Relaxed structures from a DFT study of Sb on S's site in free-standing monolayer 1T-SnS2

They can include metastable forms and reference structures, such as a clean host or a free molecule. Learned potentials proposed many of the starting structures, and made any amorphous part.

A slab (S71SbSn36, charge -1), relaxed in HSE06:
108
Lattice="21.9573 0 0 -10.9787 19.0156 0 0 0 19" pbc="T T F"
S 9.146 1.058 7.725
S 12.811 1.058 7.725
S 10.978 4.228 7.735
S 9.143 7.392 7.747
S 12.814 7.392 7.747
S -3.659 10.561 7.726
S 0 10.56 7.726
S 3.659 10.561 7.726
S 7.321 10.563 7.737
S 10.978 10.571 7.748
S 14.636 10.563 7.736
S -5.492 13.735 7.726
S -1.831 13.732 7.703
S 1.831 13.732 7.703
S 5.492 13.735 7.726
S -3.662 16.904 7.724
S 0 16.904 7.702
S 3.663 16.904 7.725
S 5.485 1.058 7.79
S 16.473 1.058 7.792
S 7.298 4.223 7.772
S 14.658 4.223 7.772
S -1.829 7.39 7.792
S 1.829 7.39 7.792
S 5.477 7.379 7.773
S 16.48 7.379 7.772
S 9.157 13.753 7.773
S 12.8 13.752 7.773
S -7.323 16.905 7.791
S 7.323 16.906 7.792
S 1.847 1.047 7.878
S 20.11 1.047 7.88
S -0.001 4.245 7.88
S 3.61 4.197 7.894
S 18.348 4.197 7.894
S 10.979 16.96 7.894
Sn 7.32 -0.001 9.192
Sn 10.979 0 9.161
Sn 14.637 -0.001 9.192
Sn 9.151 3.165 9.188
Sn 12.805 3.165 9.187
Sn 7.315 6.336 9.216
Sn 10.978 6.339 9.191
Sn 14.642 6.336 9.216
Sn -5.488 9.512 9.188
Sn -1.829 9.509 9.193
Sn 1.829 9.509 9.193
Sn 5.487 9.512 9.189
Sn 9.149 9.508 9.192
Sn 12.808 9.508 9.191
Sn -7.315 12.677 9.189
Sn -3.659 12.677 9.162
Sn 0 12.677 9.153
Sn 3.659 12.677 9.162
Sn 7.314 12.677 9.189
Sn 10.979 12.682 9.217
Sn -5.488 15.846 9.192
Sn -1.83 15.846 9.152
Sn 1.83 15.846 9.152
Sn 5.488 15.846 9.193
Sn 3.656 0.002 9.282
Sn 18.302 0.002 9.285
Sn 5.497 3.156 9.27
Sn 16.46 3.157 9.271
Sn 0 6.334 9.285
Sn -3.653 6.351 9.271
Sn 3.653 6.352 9.272
Sn -9.134 15.846 9.271
Sn 9.134 15.847 9.272
Sn 0.001 0.016 9.409
Sn -1.817 3.162 9.413
Sn 1.816 3.162 9.409
S 10.979 2.106 10.626
S 9.162 5.282 10.644
S 12.795 5.282 10.644
S 7.326 8.463 10.645
S 10.979 8.451 10.64
S 14.631 8.463 10.645
S -5.483 11.624 10.628
S -1.829 11.64 10.616
S 1.829 11.64 10.616
S 5.483 11.624 10.628
S 9.142 11.609 10.646
S 12.815 11.609 10.645
S -3.642 14.781 10.616
S 0 14.79 10.599
S 3.642 14.781 10.616
S -1.813 17.948 10.615
S 1.814 17.949 10.616
S 7.379 2.105 10.663
S 14.578 2.105 10.664
S 5.52 5.299 10.698
S 16.437 5.3 10.698
S -3.683 8.507 10.664
S 0 8.506 10.666
S 3.682 8.507 10.665
S -7.282 14.743 10.664
S 7.282 14.743 10.665
S 10.979 14.756 10.698
S -5.441 17.932 10.664
S 5.442 17.932 10.665
S 3.801 2.076 10.776
S 18.156 2.077 10.778
S -1.87 5.422 10.778
S 1.869 5.422 10.778
S -9.047 17.856 10.776
S 9.048 17.856 10.777
Sb 0.002 2.112 11.298

A slab (S71SbSn36, charge -2, net moment 1 μB), relaxed in r2SCAN+rVV10:
108
Lattice="21.931 0 0 -10.9655 18.9928 0 0 0 19" pbc="T T F"
S 12.791 1.046 7.721
S 9.136 1.056 7.722
S 10.953 4.226 7.729
S 9.129 7.37 7.737
S 12.799 7.382 7.74
S -0.01 10.55 7.718
S -3.647 10.554 7.718
S 3.663 10.553 7.718
S 7.301 10.552 7.725
S 10.974 10.563 7.736
S 14.605 10.552 7.725
S -5.484 13.719 7.719
S -1.833 13.706 7.698
S 1.829 13.717 7.701
S 5.482 13.708 7.718
S -3.669 16.888 7.72
S 0.008 16.89 7.7
S 3.648 16.887 7.72
S 5.474 1.047 7.779
S 16.452 1.056 7.782
S 7.299 4.223 7.761
S 14.645 4.224 7.762
S -1.826 7.382 7.779
S 1.823 7.372 7.777
S 5.472 7.371 7.761
S 16.454 7.361 7.76
S 9.146 13.733 7.76
S 12.782 13.723 7.758
S -7.307 16.891 7.778
S 7.319 16.89 7.779
S 1.842 1.045 7.857
S 20.084 1.041 7.859
S 0 4.242 7.858
S 3.601 4.198 7.871
S 18.31 4.197 7.873
S 10.955 16.936 7.871
Sn 7.309 -0.001 9.204
Sn 10.964 0 9.177
Sn 14.619 -0.001 9.205
Sn 9.14 3.161 9.2
Sn 12.789 3.162 9.2
Sn 7.306 6.328 9.223
Sn 10.964 6.331 9.202
Sn 14.623 6.329 9.225
Sn -5.483 9.5 9.197
Sn -1.829 9.497 9.202
Sn 1.826 9.497 9.201
Sn 5.481 9.5 9.197
Sn 9.138 9.495 9.2
Sn 12.792 9.496 9.2
Sn -7.307 12.66 9.197
Sn -3.657 12.661 9.174
Sn -0.002 12.661 9.166
Sn 3.654 12.661 9.174
Sn 7.306 12.659 9.197
Sn 10.965 12.664 9.222
Sn -5.483 15.827 9.203
Sn -1.829 15.827 9.167
Sn 1.826 15.827 9.168
Sn 5.481 15.826 9.202
Sn 3.648 0.003 9.284
Sn 18.281 0.002 9.285
Sn 5.489 3.153 9.272
Sn 16.439 3.155 9.273
Sn -3.652 6.343 9.272
Sn -0.001 6.325 9.283
Sn 3.649 6.343 9.271
Sn -9.125 15.824 9.271
Sn 9.124 15.825 9.27
Sn -0.001 0.013 9.405
Sn -1.817 3.158 9.412
Sn 1.813 3.158 9.4
S -1.83 11.623 10.644
S 1.828 11.633 10.646
S -3.649 14.757 10.646
S 0.009 14.768 10.633
S 3.631 14.758 10.647
S -1.811 17.937 10.648
S 1.811 17.927 10.647
S 7.374 2.099 10.691
S 10.958 2.098 10.658
S 14.573 2.099 10.691
S 5.512 5.301 10.72
S 9.147 5.275 10.672
S 12.783 5.286 10.674
S 16.418 5.291 10.72
S 7.306 8.445 10.672
S 10.976 8.438 10.669
S 14.605 8.446 10.672
S -3.668 8.492 10.689
S -0.009 8.486 10.689
S 3.685 8.49 10.687
S -5.475 11.618 10.655
S 5.476 11.608 10.654
S 9.134 11.606 10.672
S 12.796 11.595 10.67
S -7.267 14.723 10.689
S 7.285 14.723 10.688
S 10.956 14.734 10.718
S -5.444 17.912 10.69
S 5.441 17.92 10.69
S 3.781 2.075 10.791
S 18.136 2.074 10.793
S -1.865 5.412 10.792
S 1.864 5.408 10.79
S -9.044 17.843 10.791
S 9.04 17.835 10.791
Sb 0.015 2.106 11.302

A slab (S71SbSn36, charge -2, net moment 1 μB), relaxed in r2SCAN+rVV10:
108
Lattice="21.931 0 0 -10.9655 18.9928 0 0 0 19" pbc="T T F"
S 9.122 1.066 7.72
S 12.802 1.067 7.719
S 10.963 4.225 7.732
S 9.142 7.39 7.741
S 12.783 7.39 7.741
S -3.659 10.537 7.72
S -0.003 10.549 7.723
S 3.653 10.537 7.72
S 10.963 10.543 7.737
S 7.31 10.55 7.729
S 14.616 10.551 7.729
S -5.499 13.725 7.717
S -1.821 13.724 7.7
S 1.815 13.723 7.7
S 5.493 13.724 7.717
S -3.661 16.887 7.72
S -0.003 16.874 7.7
S 3.655 16.886 7.719
S 5.481 1.064 7.779
S 16.443 1.064 7.776
S 7.29 4.21 7.762
S 14.634 4.21 7.761
S -1.837 7.385 7.781
S 1.831 7.386 7.781
S 5.46 7.378 7.762
S 16.465 7.378 7.762
S 9.132 13.738 7.755
S 12.793 13.739 7.756
S -7.318 16.881 7.776
S 7.312 16.88 7.774
S 1.834 1.053 7.86
S 20.093 1.052 7.858
S -0.002 4.233 7.862
S 3.607 4.197 7.876
S 18.319 4.197 7.874
S 10.963 16.938 7.869
Sn 7.31 0.002 9.203
Sn 10.963 0.002 9.176
Sn 14.617 0.002 9.201
Sn 9.138 3.164 9.201
Sn 12.787 3.164 9.201
Sn 7.306 6.331 9.227
Sn 10.963 6.333 9.206
Sn 14.619 6.332 9.227
Sn -5.485 9.502 9.2
Sn -1.831 9.5 9.205
Sn 1.826 9.5 9.205
Sn 5.479 9.502 9.2
Sn 9.136 9.497 9.203
Sn 12.79 9.498 9.203
Sn -7.309 12.662 9.196
Sn -3.658 12.663 9.175
Sn -0.003 12.664 9.17
Sn 3.652 12.664 9.176
Sn 7.304 12.662 9.196
Sn 10.963 12.665 9.221
Sn -5.484 15.827 9.201
Sn -1.83 15.829 9.168
Sn 1.825 15.829 9.168
Sn 5.479 15.828 9.199
Sn 3.649 0.004 9.282
Sn 18.277 0.004 9.278
Sn 5.488 3.158 9.272
Sn 16.436 3.158 9.271
Sn -3.654 6.345 9.274
Sn -0.003 6.329 9.285
Sn 3.649 6.345 9.274
Sn -9.128 15.826 9.266
Sn 9.123 15.826 9.265
Sn -0.002 0.016 9.405
Sn -1.818 3.159 9.406
Sn 1.812 3.16 9.409
S -1.819 11.621 10.649
S 1.813 11.621 10.65
S -3.642 14.779 10.647
S -0.003 14.775 10.633
S 3.637 14.779 10.647
S -1.826 17.923 10.648
S 1.822 17.924 10.648
S 7.361 2.106 10.689
S 10.963 2.117 10.659
S 14.564 2.105 10.688
S 5.499 5.288 10.723
S 9.157 5.27 10.677
S 12.768 5.27 10.677
S 16.427 5.287 10.722
S 10.963 8.444 10.671
S -3.681 8.493 10.69
S -0.003 8.5 10.692
S 3.675 8.494 10.69
S 7.313 8.466 10.676
S 14.613 8.467 10.676
S -5.491 11.607 10.656
S 5.486 11.607 10.656
S 9.118 11.594 10.672
S 12.808 11.594 10.672
S -7.282 14.73 10.685
S 7.276 14.729 10.683
S 10.963 14.753 10.716
S -5.437 17.911 10.689
S 5.432 17.911 10.686
S 3.785 2.086 10.791
S 18.14 2.086 10.788
S -1.875 5.405 10.792
S 1.87 5.406 10.792
S -9.053 17.835 10.787
S 9.046 17.835 10.785
Sb -0.004 2.11 11.3

A slab (S71SbSn36, charge +2, net moment 1 μB), relaxed in HSE06:
108
Lattice="21.9573 0 0 -10.9787 19.0156 0 0 0 19" pbc="T T F"
S 3.782 4.24 7.411
S -0.023 4.139 7.51
S 7.486 4.284 7.468
S 18.167 4.261 7.485
S 1.838 7.402 7.523
S 11.017 4.218 7.643
S 14.62 4.212 7.646
S -1.844 7.383 7.553
S 5.529 7.421 7.557
S 9.19 7.432 7.598
S 12.814 7.408 7.623
S 16.444 7.415 7.592
S -3.66 10.575 7.634
S -0.001 10.581 7.624
S 3.667 10.585 7.635
S 14.636 10.583 7.648
S 1.802 0.959 7.718
S 9.125 1.042 7.712
S 12.809 1.043 7.721
S 16.49 1.034 7.739
S 7.333 10.596 7.655
S 10.985 10.591 7.661
S 12.797 13.746 7.715
S -5.488 13.752 7.704
S -1.836 13.758 7.7
S 1.83 13.751 7.705
S 5.495 13.759 7.723
S 9.155 13.774 7.742
S -0.011 16.905 7.736
S 20.204 1.019 7.804
S 5.355 1.061 7.801
S -7.333 16.898 7.774
S -3.691 16.93 7.756
S 3.666 16.902 7.75
S 7.339 16.918 7.796
S 10.976 16.986 7.879
Sn 1.975 3.229 8.696
Sn 19.917 3.244 8.818
Sn 5.731 3.283 8.801
Sn 0 6.352 8.95
Sn 3.684 6.395 8.949
Sn 7.371 6.393 9.007
Sn 18.265 6.373 9.003
Sn 1.83 9.523 9.046
Sn 9.225 3.171 9.097
Sn 12.814 3.171 9.135
Sn 16.406 3.164 9.11
Sn 14.63 6.349 9.072
Sn 11.001 6.354 9.075
Sn -5.489 9.515 9.076
Sn -1.827 9.517 9.052
Sn 5.499 9.535 9.069
Sn 9.163 9.525 9.094
Sn 12.814 9.514 9.098
Sn -7.306 12.657 9.14
Sn -3.655 12.674 9.129
Sn -0.001 12.683 9.132
Sn 3.657 12.684 9.143
Sn 7.318 12.683 9.158
Sn 10.972 12.661 9.164
Sn -5.49 15.825 9.206
Sn -1.832 15.847 9.187
Sn 1.825 15.843 9.191
Sn 5.482 15.842 9.216
Sn 12.803 15.769 9.225
Sn -3.658 19.013 9.216
Sn 0.001 19.006 9.178
Sn 3.647 19.003 9.192
Sn 9.143 15.832 9.263
Sn -7.401 18.914 9.282
Sn 7.305 18.998 9.254
Sn -10.967 19.013 9.422
S 1.83 5.188 10.308
S -1.779 5.179 10.385
S 5.451 5.198 10.374
S 7.27 2.207 10.51
S 18.364 2.195 10.543
S 9.127 5.297 10.497
S 12.815 5.3 10.548
S 16.504 5.291 10.5
S -3.627 8.41 10.5
S 0.011 8.39 10.464
S 3.654 8.402 10.478
S 7.301 8.42 10.514
S 10.979 8.441 10.54
S 14.656 8.439 10.532
S 10.977 2.133 10.601
S 14.641 2.134 10.611
S -5.466 11.58 10.569
S -1.822 11.585 10.556
S 1.825 11.579 10.558
S 5.478 11.587 10.578
S 9.137 11.585 10.594
S 12.819 11.592 10.583
S -7.292 14.723 10.641
S -3.654 14.777 10.627
S -0.006 14.773 10.623
S 3.647 14.77 10.638
S -1.833 17.976 10.648
S 1.817 17.963 10.643
S 3.077 2.067 10.73
S 10.973 14.732 10.674
S 7.299 14.761 10.665
S -5.498 17.996 10.675
S 5.464 17.972 10.676
S -9.081 17.77 10.781
S 9.087 17.941 10.761
Sb 0.758 1.822 11.589

A slab (S71SbSn36, charge +1, net moment 2 μB), relaxed in HSE06:
108
Lattice="21.9573 0 0 -10.9787 19.0156 0 0 0 19" pbc="T T F"
S 20.116 1.048 7.717
S 1.819 1.062 7.722
S 0.001 4.206 7.719
S 18.275 4.235 7.733
S 3.712 4.254 7.695
S 5.484 1.058 7.771
S 9.148 1.055 7.789
S 12.806 1.054 7.791
S 16.465 1.057 7.779
S 7.338 4.23 7.761
S 10.983 4.226 7.78
S 14.632 4.226 7.772
S -1.832 7.386 7.77
S 1.829 7.387 7.767
S 5.503 7.409 7.76
S 9.156 7.4 7.772
S 12.809 7.397 7.775
S 16.463 7.398 7.769
S -3.658 10.563 7.787
S -0.002 10.561 7.789
S 3.658 10.563 7.787
S 7.321 10.569 7.78
S 10.98 10.566 7.777
S 14.639 10.567 7.779
S -5.49 13.736 7.789
S -1.831 13.732 7.798
S 1.827 13.732 7.799
S 5.487 13.733 7.792
S 9.148 13.732 7.777
S 12.808 13.733 7.775
S -7.327 16.905 7.777
S -3.663 16.902 7.792
S -0.003 16.9 7.799
S 3.656 16.9 7.794
S 7.319 16.9 7.781
S 10.976 16.894 7.753
Sn 1.913 3.212 9.055
Sn 20.079 3.177 9.108
Sn 10.965 18.988 9.138
Sn 5.527 3.175 9.197
Sn 9.16 3.17 9.231
Sn 12.803 3.169 9.234
Sn 16.441 3.17 9.216
Sn -0.003 6.345 9.208
Sn 7.333 6.347 9.217
Sn 10.982 6.342 9.228
Sn 14.631 6.343 9.224
Sn 3.684 6.367 9.195
Sn 18.282 6.353 9.21
Sn -5.492 9.513 9.23
Sn -1.83 9.511 9.236
Sn 1.828 9.513 9.234
Sn 5.496 9.517 9.23
Sn 9.153 9.51 9.229
Sn 12.809 9.509 9.228
Sn -7.317 12.674 9.232
Sn -3.659 12.677 9.245
Sn 3.656 12.677 9.246
Sn 7.316 12.674 9.236
Sn 10.979 12.672 9.229
Sn -5.485 15.844 9.24
Sn 5.48 15.841 9.243
Sn 9.138 15.827 9.224
Sn 12.813 15.83 9.22
Sn -7.313 19.008 9.215
Sn -3.654 19.011 9.237
Sn -0.002 19.012 9.246
Sn 3.65 19.01 9.242
Sn 7.303 19.006 9.22
Sn -0.002 12.678 9.25
Sn -1.829 15.844 9.251
Sn 1.825 15.843 9.252
S 3.617 2.133 10.627
S -1.813 5.243 10.643
S 1.824 5.232 10.623
S 5.476 5.275 10.648
S 7.308 2.118 10.678
S 10.977 2.115 10.691
S 14.643 2.114 10.686
S 18.323 2.115 10.653
S 9.145 5.283 10.676
S 12.813 5.283 10.68
S 16.482 5.274 10.664
S -3.654 8.438 10.679
S 0.003 8.43 10.677
S 3.657 8.437 10.675
S 7.318 8.448 10.676
S 14.643 8.449 10.678
S 10.98 8.453 10.679
S -5.49 11.619 10.688
S -1.831 11.612 10.695
S 1.829 11.611 10.695
S 5.489 11.617 10.691
S 9.151 11.624 10.682
S 12.809 11.625 10.68
S -7.325 14.799 10.685
S -3.665 14.791 10.697
S -0.003 14.787 10.703
S 3.659 14.788 10.699
S 7.321 14.794 10.689
S 10.978 14.806 10.673
S -9.164 17.989 10.658
S -5.502 17.971 10.682
S -1.836 17.962 10.697
S 1.829 17.96 10.699
S 5.494 17.963 10.686
S 9.154 17.979 10.664
Sb -0.007 2.109 11.305

A slab (S71SbSn36, charge +1), relaxed in HSE06:
108
Lattice="21.9573 0 0 -10.9787 19.0156 0 0 0 19" pbc="T T F"
S -0.101 4.299 7.656
S 2.04 0.788 7.798
S 18.063 4.336 7.752
S 20.077 1.04 7.946
S 16.417 1.032 7.995
S 14.545 4.228 8
S 3.757 4.256 7.992
S -1.856 7.378 7.963
S 1.846 7.355 8.041
S 12.761 7.407 8.049
S 16.388 7.44 7.975
S -0.003 10.534 8.041
S 3.648 10.545 8.049
S 3.641 16.872 8.038
S 9.123 1.035 8.112
S 12.763 1.044 8.052
S 7.305 4.204 8.095
S 10.931 4.217 8.073
S 5.491 7.383 8.057
S 9.135 7.397 8.067
S -3.679 10.545 8.05
S 7.319 10.572 8.07
S 10.96 10.587 8.1
S 14.604 10.58 8.079
S -5.493 13.705 8.109
S -1.843 13.705 8.076
S 1.817 13.706 8.054
S 5.487 13.725 8.061
S 9.165 13.775 8.143
S -7.306 16.817 8.14
S -3.667 16.875 8.122
S -0.021 16.88 8.072
S 7.336 16.881 8.081
S 5.497 1.035 8.177
S 12.784 13.758 8.16
S 10.987 17.037 8.344
Sn 1.744 3.005 8.568
Sn 19.835 3.212 8.952
Sn 18.212 6.363 9.339
Sn 16.352 3.14 9.405
Sn -0.026 6.342 9.387
Sn 12.761 3.155 9.504
Sn 7.333 6.341 9.517
Sn 10.958 6.337 9.521
Sn 14.587 6.34 9.462
Sn 3.691 6.361 9.514
Sn -1.85 9.502 9.473
Sn 1.821 9.512 9.503
Sn 5.49 9.524 9.503
Sn 9.139 9.515 9.531
Sn 12.781 9.51 9.531
Sn 16.435 9.505 9.497
Sn -3.666 12.65 9.535
Sn -0.009 12.661 9.508
Sn 3.654 12.674 9.503
Sn 7.312 12.689 9.533
Sn -1.83 15.816 9.54
Sn 1.82 15.827 9.502
Sn 5.479 15.846 9.508
Sn -0.009 18.989 9.531
Sn 3.626 18.991 9.471
Sn 7.3 19.005 9.47
Sn 5.536 3.145 9.575
Sn 9.146 3.15 9.556
Sn 10.963 12.683 9.598
Sn 14.628 12.658 9.569
Sn -5.476 15.795 9.591
Sn 9.138 15.868 9.644
Sn -7.305 18.901 9.563
Sn -3.636 18.973 9.598
Sn 12.811 15.821 9.669
Sn 0.008 0.067 9.948
S -1.747 5.009 10.665
S 18.317 2.202 10.762
S 16.488 5.259 10.837
S 14.617 2.114 10.927
S 12.804 5.274 10.949
S -3.651 8.353 10.895
S -0.043 8.383 10.901
S 14.632 8.416 10.946
S 5.448 17.986 10.928
S 7.331 2.11 11.04
S 10.975 2.098 10.989
S 5.463 5.268 10.966
S 9.134 5.281 10.984
S 7.293 8.44 10.966
S 10.96 8.436 10.979
S 3.647 8.452 10.952
S -5.474 11.555 10.989
S -1.83 11.57 10.96
S 1.814 11.594 10.957
S 5.464 11.609 10.964
S 9.115 11.603 11.004
S 12.8 11.586 11.016
S -3.636 14.743 11.012
S 0.005 14.759 10.97
S 3.644 14.78 10.955
S 7.265 14.77 11.003
S -5.452 17.93 11.037
S -1.802 17.926 11.015
S 1.825 17.943 10.956
S 1.825 5.499 11.092
S -7.282 14.709 11.055
S 10.961 14.766 11.094
S 8.94 17.932 11.11
S 3.802 2.031 11.207
S -8.928 17.838 11.17
Sb 1.542 3.017 11.344

A slab (S71SbSn36, charge +1), relaxed in HSE06:
108
Lattice="21.9573 0 0 -10.9787 19.0156 0 0 0 19" pbc="T T F"
S 3.787 4.266 7.557
S 7.491 4.286 7.647
S -0.065 4.214 7.691
S 1.821 7.448 7.666
S 5.53 7.417 7.709
S 1.746 0.954 7.791
S -1.854 7.404 7.767
S 9.204 7.409 7.775
S 12.852 7.372 7.84
S 10.997 10.549 7.813
S 14.653 10.544 7.82
S -3.669 10.583 7.802
S -0.026 10.616 7.761
S 3.661 10.599 7.753
S 7.332 10.566 7.785
S 9.142 13.722 7.844
S 12.801 13.702 7.832
S -5.498 13.758 7.843
S -1.861 13.79 7.841
S 1.81 13.778 7.827
S 5.478 13.752 7.832
S 9.108 1.057 7.896
S 12.815 1.058 7.925
S 11.049 4.211 7.853
S 14.706 4.196 7.923
S 16.492 7.359 7.851
S -7.349 16.9 7.885
S -0.032 16.937 7.893
S 3.648 16.927 7.901
S 7.306 16.904 7.921
S 10.95 16.901 7.941
S -3.717 16.963 7.912
S 20.118 1.019 7.994
S 5.31 1.095 7.979
S 16.493 1.055 7.979
S 18.384 4.156 7.976
Sn 1.916 3.264 8.765
Sn 5.712 3.308 8.97
Sn 3.653 6.421 9.094
Sn -0.003 6.393 9.154
Sn 7.365 6.391 9.177
Sn -1.831 9.534 9.224
Sn 5.487 9.535 9.2
Sn 9.164 9.506 9.248
Sn 1.819 9.553 9.169
Sn 9.231 3.173 9.286
Sn -3.631 6.332 9.308
Sn 11.02 6.341 9.274
Sn 14.675 6.325 9.329
Sn -5.469 9.496 9.271
Sn 12.829 9.489 9.278
Sn 10.969 12.633 9.286
Sn 14.651 12.642 9.279
Sn -3.671 12.69 9.277
Sn -0.016 12.707 9.258
Sn 3.646 12.695 9.253
Sn 7.301 12.66 9.268
Sn 12.785 15.745 9.321
Sn -5.529 15.846 9.34
Sn 5.475 15.838 9.336
Sn -1.855 15.87 9.336
Sn 1.816 15.859 9.327
Sn 7.276 0.016 9.391
Sn 10.972 0.004 9.359
Sn 12.862 3.167 9.359
Sn 16.525 3.156 9.426
Sn 9.11 15.783 9.353
Sn -7.513 18.935 9.391
Sn 3.662 19.011 9.391
Sn 7.319 18.987 9.436
Sn -1.719 3.146 9.462
Sn 10.908 18.914 9.47
S 5.435 5.218 10.535
S 1.848 5.268 10.453
S 3.658 8.44 10.612
S 0.034 8.476 10.63
S 7.252 2.219 10.683
S 9.12 5.297 10.68
S -1.745 5.386 10.737
S 7.293 8.425 10.666
S 10.976 8.438 10.717
S 14.661 8.45 10.741
S -3.623 8.472 10.713
S -5.474 11.601 10.726
S -1.828 11.631 10.703
S 1.825 11.614 10.678
S 5.468 11.587 10.695
S 9.128 11.571 10.721
S 12.814 11.586 10.727
S 2.706 2.114 10.849
S 10.974 2.129 10.795
S 14.653 2.112 10.847
S 12.813 5.292 10.774
S 16.511 5.3 10.809
S -7.316 14.714 10.762
S 7.281 14.71 10.774
S 10.956 14.694 10.771
S -3.686 14.807 10.767
S -0.019 14.791 10.757
S 3.639 14.766 10.758
S 5.463 17.923 10.84
S -5.582 18.032 10.805
S -1.865 17.985 10.81
S 1.804 17.953 10.811
S 18.359 2.081 10.913
S -9.138 17.721 10.858
S 9.068 17.808 10.888
Sb 0.24 1.923 11.443

A slab (S71SbSn36, net moment 1 μB), relaxed in HSE06:
108
Lattice="21.9573 0 0 -10.9787 19.0156 0 0 0 19" pbc="T T F"
S 18.227 4.267 7.676
S 20.153 1.029 7.79
S 9.139 1.055 7.805
S 12.804 1.057 7.771
S 16.475 1.052 7.765
S 0.037 4.218 7.785
S 7.297 4.216 7.829
S 10.965 4.225 7.785
S 14.618 4.228 7.754
S -1.823 7.392 7.764
S 1.843 7.394 7.776
S 5.488 7.379 7.797
S 9.142 7.391 7.79
S 12.799 7.401 7.774
S 16.455 7.412 7.756
S -3.664 10.568 7.774
S 0.001 10.567 7.76
S 3.661 10.565 7.757
S 7.324 10.562 7.771
S 10.979 10.573 7.792
S 14.631 10.577 7.789
S -5.494 13.741 7.809
S -1.836 13.738 7.777
S 1.826 13.736 7.758
S 5.491 13.733 7.758
S 9.162 13.744 7.801
S 12.805 13.758 7.834
S -3.668 16.907 7.817
S -0.007 16.905 7.776
S 3.658 16.901 7.759
S 7.328 16.893 7.78
S 1.848 1.042 7.928
S 5.48 1.054 7.872
S 3.618 4.188 7.91
S -7.323 16.91 7.875
S 10.989 16.96 7.917
Sn 20.039 3.222 9.012
Sn 12.799 3.168 9.222
Sn 16.436 3.165 9.191
Sn 0.018 6.343 9.226
Sn 10.975 6.34 9.234
Sn 14.629 6.344 9.21
Sn -3.672 6.368 9.191
Sn -5.493 9.517 9.226
Sn -1.827 9.516 9.212
Sn 1.832 9.512 9.212
Sn 5.489 9.514 9.219
Sn 9.148 9.508 9.234
Sn 12.805 9.51 9.236
Sn -3.659 12.68 9.235
Sn 0 12.68 9.212
Sn 3.659 12.678 9.204
Sn 7.314 12.674 9.221
Sn -1.83 15.846 9.238
Sn 1.828 15.845 9.211
Sn 5.487 15.843 9.213
Sn -0.002 19.013 9.232
Sn 3.655 19.009 9.21
Sn 7.326 18.999 9.229
Sn 5.5 3.161 9.328
Sn 9.15 3.167 9.255
Sn 7.319 6.338 9.259
Sn 3.665 6.355 9.272
Sn -7.317 12.677 9.26
Sn 10.979 12.677 9.264
Sn -9.137 15.84 9.333
Sn -5.487 15.845 9.285
Sn 9.138 15.832 9.278
Sn -3.657 19.013 9.283
Sn 0.005 0.003 9.428
Sn 3.662 -0.001 9.36
Sn 1.826 3.163 9.414
S 18.332 2.148 10.62
S -1.842 5.237 10.619
S 16.478 5.276 10.636
S 7.367 2.113 10.74
S 10.998 2.112 10.688
S 14.645 2.114 10.664
S 5.502 5.306 10.734
S 9.163 5.287 10.698
S 12.818 5.282 10.671
S 1.842 5.412 10.745
S -3.658 8.445 10.665
S 10.981 8.449 10.684
S 14.643 8.442 10.673
S -0.014 8.463 10.663
S 3.669 8.495 10.681
S 7.318 8.464 10.684
S -5.478 11.604 10.692
S -1.825 11.619 10.67
S 1.829 11.625 10.658
S 5.482 11.624 10.663
S 9.137 11.614 10.687
S 12.81 11.605 10.703
S -7.295 14.748 10.744
S -3.641 14.776 10.703
S 0.008 14.786 10.67
S 3.655 14.79 10.658
S 7.285 14.76 10.684
S 10.964 14.766 10.739
S -1.808 17.952 10.701
S 1.834 17.957 10.668
S 5.472 17.966 10.664
S 3.753 2.095 10.832
S -9.084 17.885 10.838
S -5.452 17.938 10.757
S 9.042 17.882 10.751
Sb -0.006 2.121 11.324
